Relaxed crystal structures

Hf2Ir (Fd-3m), relaxed in r2SCAN:
{"group": "Fd-3m", "origin": 2, "cell": {"a": 12.346}, "sites": [["Hf", "16c", 0, 0, 0], ["Hf", "48f", 0.4379, 0.125, 0.125], ["Ir", "32e", 0.2225, 0.2225, 0.2225]]}

Zr2Ir (I4/mcm), relaxed in r2SCAN:
{"group": "I4/mcm", "cell": {"a": 6.501, "c": 5.779}, "sites": [["Zr", "8h", 0.1735, 0.6735, 0], ["Ir", "4a", 0, 0, 0.25]]}

IrIn2 (Fddd), relaxed in r2SCAN:
{"group": "Fddd", "origin": 2, "cell": {"a": 5.356, "b": 9.92, "c": 18.046}, "sites": [["Ir", "16g", 0.125, 0.125, 0.494], ["In", "16g", 0.125, 0.125, 0.0388], ["In", "16f", 0.125, 0.4707, 0.125]]}

IrBi2 (P21/c), relaxed in r2SCAN:
{"group": "P2_1/c", "cell": {"a": 6.944, "b": 6.841, "c": 7.026, "beta": 115.73}, "sites": [["Ir", "4e", 0.2714, -0.0012, 0.2884], ["Bi", "4e", 0.3463, 0.3605, 0.1737], ["Bi", "4e", 0.1461, 0.6384, 0.3776]]}

Rh2Ir (P63/mmc), relaxed in r2SCAN:
{"group": "P6_3/mmc", "cell": {"a": 2.7, "c": 13.21}, "sites": [["Ir", "2b", 0, 0, 0.25], ["Rh", "4f", "1/3", "2/3", 0.0832]]}

Rh2Ir (P63/mmc), relaxed in PBEsol:
{"group": "P6_3/mmc", "cell": {"a": 2.686, "c": 13.159}, "sites": [["Ir", "2b", 0, 0, 0.25], ["Rh", "4f", "1/3", "2/3", 0.0831]]}

Rh2Ir (P63/mmc), relaxed in r2SCAN:
{"group": "P6_3/mmc", "cell": {"a": 2.7, "c": 26.428}, "sites": [["Ir", "2a", 0, 0, 0], ["Ir", "2d", "1/3", "2/3", 0.75], ["Rh", "4f", "1/3", "2/3", 0.083], ["Rh", "4e", 0, 0, 0.1669]]}

IrPt2 (P63/mmc), relaxed in r2SCAN:
{"group": "P6_3/mmc", "cell": {"a": 2.77, "c": 13.49}, "sites": [["Ir", "2b", 0, 0, 0.25], ["Pt", "4f", "1/3", "2/3", 0.0848]]}

Ru2Ir (P63/mmc), relaxed in PBEsol:
{"group": "P6_3/mmc", "cell": {"a": 2.681, "c": 13.099}, "sites": [["Ir", "2b", 0, 0, 0.25], ["Ru", "4f", "1/3", "2/3", 0.0816]]}

Rh2Ir (R-3m), relaxed in PBEsol:
{"group": "R-3m", "cell": {"a": 2.689, "c": 19.724}, "sites": [["Ir", "3a", 0, 0, 0], ["Rh", "6c", 0, 0, 0.223]]}

Rh2Ir (Cmcm), relaxed in r2SCAN:
{"group": "Cmcm", "cell": {"a": 8.088, "b": 4.676, "c": 8.809}, "sites": [["Ir", "4a", 0, 0, 0], ["Rh", "8e", 0.3346, 0, 0], ["Ir", "4c", 0, 0.3332, 0.25], ["Rh", "8g", 0.3347, 0.3336, 0.25]]}

Ru2Ir (Cmcm), relaxed in PBEsol:
{"group": "Cmcm", "cell": {"a": 8.068, "b": 4.66, "c": 8.666}, "sites": [["Ir", "4a", 0, 0, 0], ["Ru", "8e", 0.3305, 0, 0], ["Ir", "4c", 0, 0.3343, 0.25], ["Ru", "8g", 0.3331, 0.3321, 0.25]]}

Ni2Ir (Cmcm), relaxed in r2SCAN:
{"group": "Cmcm", "cell": {"a": 7.667, "b": 4.437, "c": 8.444}, "sites": [["Ir", "4a", 0, 0, 0], ["Ni", "8e", 0.3316, 0, 0], ["Ir", "4c", 0, 0.3452, 0.25], ["Ni", "8g", 0.3328, 0.3358, 0.25]]}

Rh2Ir (Immm), relaxed in r2SCAN:
{"group": "Immm", "cell": {"a": 2.697, "b": 3.817, "c": 8.08}, "sites": [["Rh", "4i", 0, 0, 0.3351], ["Ir", "2a", 0, 0, 0]]}

Rh2Ir (I41/amd), relaxed in r2SCAN:
{"group": "I4_1/amd", "origin": 1, "cell": {"a": 3.816, "c": 22.857}, "sites": [["Ir", "8e", 0, 0, 0.084], ["Rh", "8e", 0, 0, 0.2505], ["Rh", "8e", 0, 0, 0.4164]]}
